Relaxed structures from a DFT study of one Cu atom on free-standing monolayer h-BN with a six-atom hole (one ring) whose 6 rim atoms each carry one H

They can include metastable forms and reference structures, such as a clean host or a free molecule. Learned potentials proposed many of the starting structures, and made any amorphous part.

A slab (B33CuH6N33, net moment 1 μB), relaxed in r2SCAN+rVV10:
73
Lattice="14.9964 0 0 -7.4982 12.9873 0 0 0 14" pbc="T T F"
H 0.026 1.94 6.114
N 4.939 11.488 6.142
H 5.817 11.973 6.079
H 13.537 0.828 6.19
N 0.006 2.943 6.171
B -1.247 3.607 6.239
B 1.258 3.607 6.238
N 6.253 9.355 6.244
B 4.99 10.072 6.215
B 3.738 12.241 6.22
N 3.754 0.713 6.33
N 6.253 0.707 6.317
N 8.747 0.705 6.286
N 11.242 0.704 6.264
H 1.494 0.85 6.293
B 2.532 1.447 6.296
B 5.008 1.431 6.318
B 7.5 1.427 6.304
B 9.992 1.428 6.282
B 12.463 1.447 6.343
N 2.51 2.873 6.265
N 5.005 2.872 6.305
N 7.502 2.87 6.306
N 9.999 2.87 6.299
N 12.496 2.876 6.274
B 3.76 3.597 6.289
B 6.254 3.592 6.305
B 8.75 3.592 6.305
B 11.245 3.598 6.288
N -1.25 5.046 6.276
N 1.257 5.046 6.278
N 3.755 5.037 6.29
N 6.253 5.033 6.299
N 8.751 5.033 6.305
N 11.248 5.037 6.292
B -2.499 5.761 6.296
B 0.003 5.762 6.284
B 2.505 5.761 6.291
B 5.003 5.755 6.293
B 7.501 5.752 6.301
B 9.999 5.756 6.304
N -2.498 7.201 6.312
N 0.002 7.203 6.301
N 2.501 7.2 6.296
N 5.001 7.195 6.282
N 7.5 7.194 6.295
N 10 7.196 6.314
B -3.746 7.919 6.32
B -1.248 7.922 6.312
B 1.251 7.921 6.298
B 3.749 7.916 6.283
B 6.25 7.911 6.275
B 8.75 7.913 6.31
N -3.744 9.357 6.333
N -1.248 9.364 6.321
N 1.248 9.362 6.295
N 3.744 9.353 6.263
N 8.744 9.357 6.317
B 7.498 10.049 6.274
B -4.992 10.08 6.346
B -2.497 10.085 6.333
B 0 10.084 6.309
B 2.496 10.081 6.271
H 7.497 11.247 6.263
N -2.49 11.528 6.336
N 0 11.527 6.308
N 2.49 11.524 6.262
B -1.246 12.25 6.321
B 1.246 12.248 6.288
N -4.943 11.497 6.379
H -5.813 11.999 6.401
B -3.74 12.247 6.351
Cu 13.716 0.708 7.922

A slab (B33CuH6N33, net moment 1 μB), relaxed in r2SCAN+rVV10:
73
Lattice="14.9964 0 0 -7.4982 12.9873 0 0 0 14" pbc="T T F"
N 6.248 0.722 5.941
N 8.741 0.722 5.918
N 11.237 0.73 5.898
H 13.498 0.861 5.888
B 7.493 1.444 5.927
B 9.983 1.449 5.904
B 12.464 1.462 5.902
N -0.003 2.949 5.944
N 4.999 2.887 5.944
N 7.495 2.886 5.919
N 9.991 2.888 5.899
N 12.486 2.885 5.906
B -1.253 3.616 5.924
B 1.249 3.616 5.949
B 3.753 3.611 5.948
B 6.247 3.607 5.929
B 8.742 3.609 5.91
B 11.237 3.612 5.905
N 6.247 5.048 5.923
N 8.744 5.049 5.912
N -1.256 5.058 5.92
N 1.251 5.058 5.937
N 3.749 5.051 5.938
N 11.242 5.051 5.911
B -2.503 5.774 5.918
B -0.002 5.774 5.93
B 2.498 5.773 5.937
B 4.997 5.768 5.93
B 7.496 5.767 5.918
B 9.994 5.77 5.915
N -2.501 7.214 5.925
N -0.002 7.216 5.931
N 2.496 7.214 5.933
N 4.996 7.209 5.928
N 7.496 7.209 5.918
N 9.995 7.211 5.924
B -3.749 7.933 5.931
B -1.251 7.936 5.932
B 1.247 7.935 5.936
B 3.744 7.928 5.936
B 6.246 7.922 5.923
B 8.747 7.926 5.929
N -3.746 9.371 5.944
N -1.25 9.378 5.938
N 1.247 9.378 5.938
N 3.742 9.37 5.943
N 6.251 9.368 5.923
N 8.742 9.371 5.943
B -2.499 10.099 5.947
B -0.003 10.1 5.938
B 2.492 10.097 5.946
B 7.498 10.064 5.94
H 7.494 11.26 5.939
N -0.003 11.543 5.934
N 2.487 11.543 5.936
H 5.815 12.016 5.894
B -1.25 12.265 5.944
B 1.239 12.267 5.93
N 3.751 0.727 5.972
H 1.492 0.862 5.99
B 5.003 1.445 5.954
B 2.527 1.46 5.976
H -0.001 1.945 5.961
N 2.505 2.885 5.96
B -4.993 10.094 5.96
B 4.992 10.074 5.973
N -4.946 11.511 5.987
N -2.493 11.542 5.954
N 4.949 11.516 6.036
H -5.814 12.014 6.011
B -3.743 12.261 5.974
B 3.721 12.274 5.961
Cu 4.897 11.508 8.112

A slab (B33CuH6N33, net moment 1 μB), relaxed in r2SCAN+rVV10:
73
Lattice="14.9964 0 0 -7.4982 12.9873 0 0 0 14" pbc="T T F"
Cu 13.737 0.719 6.085
B -4.978 10.087 7.636
N -4.93 11.504 7.602
H -5.8 12.006 7.579
B -3.727 12.254 7.634
N 3.767 0.72 7.661
N 6.266 0.714 7.674
N 8.76 0.712 7.707
N 11.256 0.711 7.735
H 1.507 0.857 7.707
B 5.021 1.438 7.674
B 7.513 1.435 7.689
B 10.005 1.435 7.715
B 2.545 1.454 7.701
B 12.477 1.454 7.661
N 2.524 2.88 7.735
N 5.018 2.879 7.69
N 7.515 2.877 7.688
N 10.013 2.877 7.699
N 12.51 2.883 7.731
B 3.773 3.604 7.708
B 6.268 3.599 7.689
B 8.763 3.599 7.69
B 11.258 3.605 7.713
N 3.768 5.044 7.706
N 6.266 5.04 7.693
N 8.764 5.04 7.688
N 11.261 5.044 7.706
N -1.237 5.053 7.726
N 1.27 5.053 7.723
B -2.485 5.769 7.702
B 0.016 5.77 7.717
B 2.518 5.768 7.706
B 5.016 5.762 7.7
B 7.515 5.759 7.689
B 10.012 5.763 7.689
N -2.484 7.208 7.681
N 0.015 7.21 7.695
N 2.514 7.207 7.698
N 5.014 7.202 7.708
N 7.514 7.201 7.692
N 10.013 7.203 7.674
B -3.733 7.926 7.668
B -1.235 7.929 7.68
B 1.264 7.928 7.695
B 3.762 7.923 7.708
B 6.263 7.918 7.712
B 8.763 7.92 7.676
N -3.73 9.364 7.651
N -1.234 9.371 7.668
N 1.262 9.369 7.696
N 3.757 9.36 7.728
N 6.266 9.362 7.742
N 8.758 9.364 7.664
B -2.483 10.092 7.653
B 0.014 10.091 7.681
B 2.51 10.088 7.72
B 7.511 10.056 7.707
H 7.51 11.254 7.715
N -2.477 11.535 7.65
N 0.014 11.534 7.681
N 2.503 11.531 7.731
B -1.233 12.257 7.668
B 1.26 12.255 7.704
H 13.55 0.835 7.815
N 0.019 2.95 7.84
B -1.233 3.615 7.768
B 1.271 3.615 7.767
B 5.003 10.079 7.775
B 3.751 12.248 7.775
H 0.039 1.947 7.9
N 4.952 11.495 7.852
H 5.831 11.979 7.915

A slab (B33CuH6N33, net moment 1 μB), relaxed in r2SCAN+rVV10:
73
Lattice="14.9964 0 0 -7.4982 12.9873 0 0 0 14" pbc="T T F"
N -4.954 11.54 6.123
H -5.813 12.058 6.064
H 5.775 12.06 6.13
N 3.736 0.758 6.213
N 6.233 0.753 6.246
N 11.221 0.758 6.246
H 1.476 0.889 6.239
B 2.513 1.489 6.245
B 4.989 1.477 6.241
N -3.759 9.402 6.237
B -5.004 10.124 6.202
B -2.513 10.129 6.24
B 4.966 10.124 6.238
H 7.479 11.33 6.204
N 4.916 11.542 6.177
N -2.506 11.573 6.23
B -3.752 12.293 6.187
B -1.264 12.296 6.247
B 3.713 12.293 6.226
N 8.725 0.753 6.257
H 13.481 0.889 6.279
B 7.479 1.476 6.257
B 9.969 1.478 6.259
B 12.445 1.49 6.274
N 2.489 2.914 6.283
N 4.984 2.919 6.261
N 7.479 2.918 6.264
N 9.974 2.919 6.271
N 12.469 2.915 6.298
N -0.019 2.978 6.339
B -1.27 3.645 6.315
B 1.232 3.645 6.31
B 3.737 3.642 6.276
B 6.232 3.64 6.268
B 8.726 3.64 6.271
B 11.221 3.642 6.285
N -1.273 5.087 6.3
N 1.234 5.087 6.299
N 3.732 5.082 6.284
N 6.23 5.082 6.277
N 8.728 5.082 6.276
N 11.226 5.082 6.283
B -2.519 5.804 6.287
B -0.019 5.803 6.298
B 2.481 5.804 6.29
B 4.98 5.802 6.279
B 7.479 5.802 6.279
B 9.978 5.802 6.274
N -2.517 7.244 6.276
N -0.019 7.245 6.287
N 2.479 7.244 6.285
N 4.978 7.243 6.274
N 7.479 7.245 6.282
N 9.98 7.242 6.261
B -3.764 7.963 6.26
B -1.267 7.965 6.275
B 1.229 7.966 6.282
B 3.726 7.963 6.276
B 6.226 7.959 6.276
B 8.732 7.959 6.265
N -1.266 9.407 6.261
N 1.228 9.407 6.272
N 3.721 9.402 6.262
N 6.225 9.404 6.275
N 8.733 9.404 6.254
B -0.019 10.13 6.265
B 2.474 10.129 6.262
B 7.48 10.089 6.345
N -0.019 11.573 6.261
N 2.467 11.573 6.255
B 1.225 12.296 6.26
H -0.019 1.973 6.36
Cu 7.506 11.528 7.936

A slab (B33H6N33), relaxed in r2SCAN+rVV10:
72
Lattice="14.9964 0 0 -7.4982 12.9873 0 0 0 14" pbc="T T F"
H 13.503 0.847 6.92
B 12.468 1.445 6.941
H 0.002 1.93 6.949
N 3.756 0.712 7.034
N 6.254 0.706 7.014
N 8.747 0.706 6.986
N 11.245 0.712 6.956
H 1.498 0.847 7.028
B 2.533 1.445 7.021
B 5.009 1.43 7.019
B 7.501 1.428 7
B 9.992 1.43 6.972
N 0.003 2.934 6.956
N 2.51 2.87 6.999
N 5.005 2.872 7.009
N 7.501 2.871 6.999
N 9.996 2.872 6.977
N 12.491 2.871 6.953
B -1.249 3.601 6.96
B 1.254 3.601 6.98
B 3.759 3.596 7.002
B 6.253 3.593 7.004
B 8.748 3.593 6.992
B 11.243 3.596 6.972
N -1.251 5.043 6.975
N 1.256 5.043 6.985
N 3.754 5.036 6.997
N 6.252 5.034 7.003
N 8.749 5.034 7
N 11.247 5.036 6.986
B -2.498 5.759 6.987
B 0.002 5.759 6.983
B 2.503 5.759 6.992
B 5.002 5.755 7
B 7.501 5.753 7.005
B 9.999 5.755 7
N -2.497 7.199 7.003
N 0.002 7.201 6.993
N 2.501 7.199 6.993
N 5.001 7.196 6.999
N 7.501 7.195 7.013
N 10 7.196 7.015
B -3.745 7.917 7.017
B -1.247 7.921 7.002
B 1.251 7.921 6.993
B 3.75 7.917 6.994
B 6.25 7.912 7.006
B 8.751 7.912 7.023
N -3.741 9.356 7.033
N -1.246 9.362 7.011
N 1.25 9.362 6.994
N 3.746 9.356 6.989
N 6.254 9.356 7.006
N 8.747 9.356 7.039
B 7.501 10.049 7.029
B -4.989 10.078 7.049
B -2.494 10.083 7.026
B 0.002 10.084 7.002
B 2.499 10.083 6.986
B 4.994 10.079 6.987
H 7.5 11.244 7.039
N -2.488 11.527 7.031
N 0.002 11.527 7.002
N 2.493 11.527 6.978
N 4.945 11.495 6.965
H 5.815 11.998 6.959
B -3.737 12.246 7.047
B -1.244 12.249 7.016
B 1.249 12.249 6.988
B 3.742 12.246 6.964
N -4.94 11.495 7.07
H -5.81 11.998 7.08
